Relaxed structures from a DFT study of gaseous ZnEt; name: ethylzinc

They can include metastable forms and fragments. An ion may have rearranged or come apart. Learned potentials proposed many of the starting structures.

The neutral form of ZnEt (2 C, 5 H and 1 Zn atoms, doublet), relaxed in ωB97X-D3(BJ):
8
pbc="F F F"
Zn -0.713 -0.931 2.022
C 0.119 -0.239 -0.778
C -0.041 0.387 0.607
H -0.828 -0.634 -1.157
H 0.835 -1.066 -0.769
H 0.48 0.493 -1.51
H -0.761 1.212 0.598
H 0.908 0.779 0.987

The cation of ZnEt (2 C, 5 H and 1 Zn atoms, charge +1, singlet), relaxed in ωB97X-D3(BJ):
8
pbc="F F F"
Zn -0.689 -0.926 1.964
C 0.11 -0.241 -0.787
C -0.024 0.387 0.582
H -0.841 -0.595 -1.185
H 0.84 -1.05 -0.812
H 0.473 0.548 -1.458
H -0.782 1.169 0.659
H 0.914 0.708 1.037

The anion of ZnEt (2 C, 5 H and 1 Zn atoms, charge -1, singlet), relaxed in ωB97X-D3(BJ):
8
pbc="F F F"
Zn -0.723 -1.017 2.088
C 0.121 -0.219 -0.779
C -0.039 0.399 0.614
H -0.83 -0.638 -1.136
H 0.833 -1.055 -0.76
H 0.472 0.475 -1.562
H -0.755 1.236 0.58
H 0.92 0.819 0.957
